Relaxed surfaces of KClO4 (Pnma)

Miller indices refer to the conventional cell with roughly a = 8.8 Å, b = 5.6 Å, c = 7.2 Å. A slab's termination, or an adsorbate's site, needn't be the most stable one. Unless it was free, the lattice is the bulk crystal's, which may come from another functional.

A (210) slab (12 Cl, 12 K and 48 O atoms), relaxed in r2SCAN:
72
Lattice="7.2357 0 0 0 14.2863 0 0 0 25.2427" pbc="T T F"
O 6.333 1.034 7.685
O 4.521 8.177 7.685
O 4.905 2.9 8.065
O 5.948 10.043 8.065
O 2.974 5.32 8.622
O 0.643 12.463 8.622
Cl 5.812 1.94 8.667
O 1.158 6.85 8.653
Cl 5.042 9.083 8.667
O 2.46 13.993 8.653
K 5.761 5.554 8.864
K 5.092 12.697 8.864
O 6.889 2.669 9.32
O 3.965 9.812 9.32
Cl 2.063 6.062 9.464
Cl 1.555 13.205 9.464
K 2.462 2.464 9.559
K 1.156 9.607 9.559
O 5.074 1.179 9.675
O 5.779 8.322 9.675
O 1.281 5.115 10.249
O 2.337 12.258 10.249
O 2.802 6.938 10.35
O 0.816 14.081 10.35
O 4.333 3.959 11.121
O 6.52 11.102 11.121
O 5.767 5.754 11.662
O 5.086 12.897 11.662
O 3.327 1.106 12.195
K 6.197 1.122 12.204
O 1.477 2.577 12.235
Cl 4.925 4.698 12.206
O 0.291 8.249 12.195
K 4.656 8.265 12.204
O 2.141 9.721 12.235
Cl 5.928 11.841 12.206
Cl 2.31 1.693 13.037
O 5.759 3.813 13.007
K 1.038 5.268 13.039
O 3.908 5.284 13.047
Cl 1.307 8.836 13.037
O 5.094 10.956 13.007
K 2.579 12.411 13.039
O 6.945 12.427 13.047
O 1.469 0.637 13.581
O 2.149 7.78 13.581
O 2.903 2.432 14.122
O 0.715 9.575 14.122
O 6.42 6.595 14.893
O 4.434 13.739 14.893
O 5.955 1.275 14.994
O 4.899 8.419 14.994
O 2.161 5.212 15.567
O 1.456 12.355 15.567
K 4.773 3.927 15.684
K 6.08 11.07 15.684
Cl 5.172 0.329 15.779
Cl 5.681 7.472 15.779
O 0.347 3.721 15.923
O 3.271 10.864 15.923
K 1.474 0.837 16.379
K 2.143 7.98 16.379
O 4.261 1.071 16.62
Cl 1.424 4.451 16.576
O 4.775 6.684 16.59
O 6.592 8.214 16.62
Cl 2.194 11.594 16.576
O 6.078 13.827 16.59
O 2.33 3.491 17.178
O 1.287 10.634 17.178
O 0.903 5.357 17.558
O 2.715 12.5 17.558

A (001) slab (8 Cl, 8 K and 32 O atoms), relaxed in r2SCAN:
48
Lattice="5.6294 0 0 0 8.7942 0 0 0 29.2023" pbc="T T F"
O 1.407 7.013 7.778
O 1.407 0.593 7.95
K 4.222 5.932 8.707
Cl 1.407 8.15 8.671
O 0.22 3.685 8.761
O 2.594 3.685 8.761
O 0.223 8.076 9.528
O 2.592 8.076 9.528
Cl 1.407 3.758 9.589
K 4.222 1.593 9.858
O 1.407 5.01 10.317
O 1.407 2.642 10.518
O 4.222 6.144 11.453
O 4.222 3.778 11.647
K 1.407 7.198 12.106
O 3.042 0.696 12.402
O 5.402 0.696 12.402
Cl 4.222 5.023 12.373
O 3.041 5.102 13.215
O 5.403 5.102 13.215
Cl 4.222 0.607 13.25
K 1.407 2.799 13.407
O 4.222 8.145 13.953
O 4.222 1.713 14.183
O 1.407 7.081 15.019
O 1.407 0.649 15.249
K 4.222 5.996 15.795
O 0.227 3.692 15.987
O 2.588 3.692 15.987
Cl 1.407 8.187 15.952
Cl 1.407 3.771 16.829
O 0.228 8.098 16.8
O 2.587 8.098 16.8
K 4.222 1.596 17.096
O 1.407 5.016 17.555
O 1.407 2.651 17.75
O 4.222 6.152 18.685
O 4.222 3.785 18.885
K 1.407 7.201 19.344
Cl 4.222 5.036 19.613
O 3.038 0.718 19.674
O 5.406 0.718 19.674
O 3.035 5.109 20.441
O 5.409 5.109 20.441
Cl 4.222 0.644 20.531
K 1.407 2.862 20.495
O 4.222 8.201 21.252
O 4.222 1.781 21.425

A (110) slab (12 Cl, 12 K and 48 O atoms), relaxed in r2SCAN:
72
Lattice="7.2357 0 0 0 10.4416 0 0 0 31.003" pbc="T T F"
O 5.959 0.248 7.821
O 4.562 8.793 8.129
Cl 5.076 9.999 8.724
O 3.988 0.423 9.134
O 1.244 7.885 9.328
K 1.155 0.237 9.35
O 3.051 6.465 9.919
O 5.848 9.628 9.924
K 5.816 6.845 9.963
O 5.055 4.108 10.055
O 6.655 2.368 10.305
Cl 2.109 7.448 10.405
Cl 5.943 3.425 10.972
O 2.809 8.587 10.959
O 1.288 6.831 11.438
O 6.885 4.386 11.523
O 2.231 1.423 11.715
K 2.531 4.235 11.711
O 5.143 2.869 12.06
O 0.408 0.012 12.245
K 4.74 0.082 12.226
O 5.797 7.912 12.551
Cl 1.385 0.926 12.795
O 4.323 6.078 12.773
O 0.739 2.036 13.446
Cl 4.964 7.163 13.476
O 2.223 0.216 13.747
K 1.13 7.992 13.97
O 3.979 8.05 14.054
O 1.419 5.156 14.153
O 5.808 6.626 14.531
O 3.228 3.699 14.603
K 6.101 3.8 14.583
O 5.053 1.163 14.865
O 6.565 9.803 15.122
Cl 2.269 4.608 15.199
Cl 5.887 0.432 15.804
O 2.947 5.679 15.881
O 1.436 3.877 16.138
K 2.483 1.24 16.42
O 6.845 1.341 16.4
O 2.19 8.856 16.472
O 5.037 10.326 16.85
O 0.361 7.432 16.949
K 4.748 7.49 17.033
O 5.841 4.824 17.256
Cl 1.346 8.319 17.527
O 4.357 3.005 17.557
Cl 5.002 4.114 18.208
O 0.705 9.403 18.23
O 2.179 7.57 18.452
K 1.122 4.958 18.777
O 4.026 5.028 18.758
O 1.525 2.172 18.943
K 6.149 0.805 19.292
O 5.849 3.617 19.288
O 3.267 0.654 19.48
O 4.906 8.65 19.565
Cl 2.325 1.615 20.031
O 6.427 6.894 20.044
Cl 5.727 8.033 20.598
O 3.037 2.672 20.698
O 1.437 0.932 20.948
K 2.199 8.637 21.04
O 2.23 5.853 21.079
O 6.669 9.017 21.084
K 4.773 4.803 21.653
O 4.862 7.597 21.675
O 0.37 4.618 21.869
Cl 1.458 5.482 22.279
O 0.944 6.689 22.874
O 2.341 4.792 23.182

A (211) slab (16 Cl, 16 K and 64 O atoms), relaxed in r2SCAN:
96
Lattice="9.1676 0 0 -2.2542 12.5021 0 0 0 28.577" pbc="T T F"
O 4.764 11.68 7.796
O 2.621 6.53 8.291
O 5.906 6.584 8.544
O 6.942 12.241 8.566
Cl 5.527 12.184 8.903
O 3.423 4.402 8.982
K 3.578 9.101 9.03
O 3.764 1.16 9.172
O 7.343 1.008 9.281
Cl 2.61 5.546 9.342
K 1.14 2.255 9.515
O 1.848 11.331 9.483
O 1.249 5.081 9.572
O -1.266 7.325 9.601
Cl 6.509 6.961 9.784
O 5.369 11.267 10.034
Cl 3.76 0.072 10.127
K -1.106 10.057 10.052
K 5.56 3.126 10.254
O 5.804 8.116 10.346
O 3.115 6.148 10.566
O 6.44 5.864 10.743
O 0.16 12.458 10.685
O 1.189 8.684 10.942
O 4.692 0.37 11.194
O 8.393 3.346 11.328
O 2.579 2.962 11.788
O 3.303 9.309 11.795
K 0.054 6.045 11.878
O -0.078 1.204 12.052
Cl 1.913 9.055 12.143
Cl 8.333 2.383 12.417
O 6.942 2.012 12.63
O -1.917 10.677 12.584
K 4.556 11.67 12.643
O 4.473 4.006 12.74
O 1.336 10.236 12.732
K 4.637 6.86 12.786
O -1.366 8.39 12.808
Cl 3.09 3.621 12.965
O 1.865 7.956 13.088
O 2.306 4.791 13.284
K 2.184 0.079 13.482
Cl 7.217 9.524 13.477
O -0.301 2.97 13.619
O 5.832 9.246 13.81
O 6.929 5.558 13.894
O 3.046 2.695 14.089
O 4.919 0.203 14.488
O -1.219 9.842 14.683
O -0.121 6.154 14.767
O 6.011 12.43 14.958
K 5.781 2.819 15.095
Cl 7.661 5.876 15.1
O 3.405 10.609 15.293
O 3.846 7.444 15.489
Cl 2.621 11.779 15.612
O 4.375 5.165 15.845
O 7.077 7.01 15.769
K 1.073 8.541 15.791
O 1.237 11.394 15.837
O 1.023 0.886 15.947
K 1.155 3.73 15.934
O 7.628 4.723 15.993
Cl 8.8 0.515 16.16
Cl 3.798 6.346 16.434
O 8.043 1.694 16.525
K 5.657 9.355 16.699
O 2.408 6.091 16.782
O 3.132 12.438 16.789
O 6.486 12.054 17.249
O 3.273 2.528 17.383
O 4.521 6.716 17.635
O -0.729 9.536 17.834
O 5.551 2.942 17.892
O 2.596 9.252 18.011
O -0.093 7.284 18.231
K 0.151 12.274 18.323
Cl 4.205 2.826 18.45
O 0.342 4.133 18.543
K 6.817 5.343 18.525
Cl -0.799 8.439 18.793
O 6.977 8.075 18.976
O 4.462 10.319 19.005
K 6.825 0.643 19.062
O 3.862 4.069 19.094
Cl 3.101 9.854 19.235
O 0.622 1.89 19.296
O 4.201 1.738 19.405
K 2.133 6.299 19.547
O 2.288 10.998 19.595
Cl 0.184 3.216 19.674
O 7.936 3.159 20.011
O -0.195 8.816 20.033
O 3.09 8.87 20.286
O 0.947 3.72 20.781
